Relaxed surfaces of Zr6Sn2C (P21/c)

Miller indices refer to the conventional cell with roughly a = 5.9 Å, b = 7.2 Å, c = 10.6 Å, beta = 122.8°. A slab's termination, or an adsorbate's site, needn't be the most stable one. Unless it was free, the lattice is the bulk crystal's, which may come from another functional.

A (011) slab (4 C, 8 Sn and 24 Zr atoms), relaxed in r2SCAN:
36
Lattice="5.9739 0 0 -0.267 11.5285 0 0 0 24.6469" pbc="T T F"
Sn 0.33 11.495 7.123
Zr 2.054 9.273 7.763
Zr 0.834 2.775 8.203
Zr 0.5 5.989 8.194
Sn 3.429 6.673 8.343
Zr 3.955 0.514 8.362
Zr 4.028 3.88 8.518
Zr 4.968 9.214 8.692
C 2.852 10.17 9.546
C 0.014 4.334 9.612
Zr 0.813 11.181 10.128
Sn 2.612 2.099 10.411
Zr 2.036 4.915 10.672
Zr 2.263 8.248 10.722
Zr 5.052 5.969 10.935
Zr 5.439 2.598 11.084
Zr 3.731 11.157 11.377
Sn 5.456 8.811 11.513
Sn 0.518 4.449 13.133
Zr 2.243 2.103 13.27
Zr 0.535 10.662 13.563
Zr 0.922 7.292 13.711
Zr 3.711 5.013 13.925
Zr 3.938 8.345 13.975
Sn 3.362 11.162 14.236
Zr 5.161 2.08 14.519
C -0.014 8.926 15.034
C 3.122 3.091 15.101
Zr 1.006 4.047 15.955
Zr 1.946 9.381 16.129
Zr 2.285 1.218 16.285
Sn 2.544 6.588 16.304
Zr 5.14 10.485 16.444
Zr 5.474 7.271 16.453
Zr 3.92 3.988 16.884
Sn 5.644 1.766 17.524

A (100) slab (6 C, 12 Sn and 36 Zr atoms), relaxed in r2SCAN:
54
Lattice="7.1385 0 0 0 10.7013 0 0 0 28.7938" pbc="T T F"
Sn 6.624 0.428 7.474
Sn 4.084 5.778 7.474
Zr 4.827 2.85 7.631
Zr 5.881 8.201 7.631
Zr 1.429 2.393 8.509
Zr 2.14 7.744 8.509
Zr 6.548 5.116 8.982
Zr 4.159 10.466 8.982
C 3.554 2.07 9.213
C 0.015 7.421 9.213
Zr 3.534 4.361 10.095
Zr 0.036 9.711 10.095
Zr 5.75 2.004 10.284
Zr 4.958 7.355 10.284
Zr 2.342 1.275 11.144
Sn 0.83 3.705 11.059
Zr 1.227 6.626 11.144
Sn 2.739 9.056 11.059
Zr 5.933 5.106 12.505
Zr 4.775 10.456 12.505
Sn 4.287 2.716 12.728
Sn 6.42 8.067 12.728
Zr 2.101 4.532 13.509
Zr 1.468 9.882 13.509
Zr 6.985 2.09 13.706
Zr 3.723 7.441 13.706
C 0 4.33 14.397
C 3.569 9.68 14.397
Zr 3.416 1.218 15.088
Zr 0.154 6.569 15.088
Zr 5.038 4.128 15.285
Zr 5.67 9.478 15.285
Sn 0.718 0.592 16.065
Sn 2.851 5.943 16.065
Zr 1.206 3.554 16.289
Zr 2.363 8.904 16.289
Zr 5.912 2.034 17.65
Sn 6.309 4.954 17.735
Zr 4.796 7.384 17.65
Sn 4.399 10.305 17.735
Zr 2.181 1.305 18.51
Zr 1.388 6.655 18.51
Zr 3.605 4.298 18.698
Zr 7.103 9.649 18.698
C 7.123 1.238 19.581
C 3.585 6.589 19.581
Zr 0.59 3.544 19.812
Zr 2.979 8.894 19.812
Zr 4.999 0.915 20.284
Zr 5.709 6.266 20.284
Zr 1.258 0.458 21.163
Zr 2.311 5.809 21.163
Sn 3.055 2.881 21.319
Sn 0.515 8.232 21.319

A (010) slab (4 C, 8 Sn and 24 Zr atoms), relaxed in r2SCAN:
36
Lattice="5.9739 0 0 -0.267 9.0526 0 0 0 29.8632" pbc="T T F"
Zr 0.541 8.752 7.802
Zr 3.998 0.113 8.57
Sn 2.24 6.558 8.561
Zr 0.461 2.24 9.607
C -0.252 9.029 9.744
Zr 5.034 6.687 9.786
Sn 3.415 2.519 10.028
Zr 1.788 8.698 10.742
Zr 2.008 4.965 11.072
Zr 5.029 0.407 11.721
Zr 4.907 4.234 11.962
Sn 0.288 6.891 12.429
Zr 2.282 2.282 12.875
C 2.871 4.528 13.141
Zr 3.469 6.818 13.24
Sn 5.496 2.228 13.915
Zr 0.885 4.831 14.347
Zr 0.663 8.744 14.653
Zr 3.784 4.218 15.21
Zr 4.006 0.305 15.516
Sn 2.375 6.755 15.949
Zr 0.615 2.292 16.624
C 0.017 0.002 16.723
Zr 5.136 6.808 16.988
Sn 3.408 2.365 17.434
Zr 1.786 8.76 17.902
Zr 1.909 4.933 18.143
Zr 5.129 0.439 18.791
Zr 4.908 4.172 19.121
Sn 0.294 7.045 19.835
Zr 2.181 2.161 20.078
C 2.869 4.503 20.119
Zr 3.315 6.767 20.256
Sn 5.36 2.032 21.302
Zr 0.878 4.64 21.293
Zr 3.661 4.226 22.061

A (10-2) slab (6 C, 12 Sn and 36 Zr atoms), relaxed in r2SCAN:
54
Lattice="7.1385 0 0 0 10.9954 0 0 0 28.3897" pbc="T T F"
Zr 7.099 1.473 7.791
Zr 3.609 6.97 7.791
Sn 2.882 1.828 7.955
Zr 4.647 4.125 8.009
Sn 0.688 7.326 7.955
Zr 6.061 9.623 8.009
Zr 1.604 4.533 8.694
Zr 1.965 10.031 8.694
C 3.552 5.443 9.424
C 0.017 10.94 9.424
Zr 4.971 0.802 9.871
Zr 5.737 6.299 9.871
Sn 6.468 3.353 10.091
Sn 4.24 8.851 10.091
Zr 1.319 1.342 10.683
Zr 2.25 6.84 10.683
Zr 3.805 3.96 11.161
Zr 6.903 9.458 11.161
Zr 0.06 4.952 12.45
Zr 3.509 10.45 12.45
Zr 5.962 2.003 12.718
Zr 4.745 7.501 12.718
Sn 0.788 0.034 13.38
Sn 2.781 5.532 13.38
Zr 2.113 2.612 13.68
Zr 1.456 8.109 13.68
C 0 3.391 14.195
C 3.569 8.888 14.195
Zr 5.025 4.17 14.71
Zr 5.683 9.667 14.71
Sn 4.357 1.25 15.01
Sn 6.35 6.747 15.01
Zr 1.176 4.778 15.672
Zr 2.393 10.276 15.672
Zr 7.078 1.83 15.939
Zr 3.629 7.327 15.939
Zr 3.334 2.822 17.228
Zr 0.235 8.319 17.228
Zr 5.82 5.44 17.706
Zr 4.888 10.937 17.706
Sn 0.671 3.429 18.299
Sn 2.898 8.926 18.299
Zr 1.402 0.482 18.518
Zr 2.167 5.98 18.518
C 3.586 1.339 18.966
C 7.122 6.836 18.966
Zr 5.534 2.248 19.696
Zr 5.174 7.746 19.696
Zr 2.491 2.656 20.381
Sn 4.257 4.953 20.435
Zr 1.078 8.154 20.381
Sn 6.451 10.451 20.435
Zr 0.039 5.309 20.599
Zr 3.53 10.807 20.599
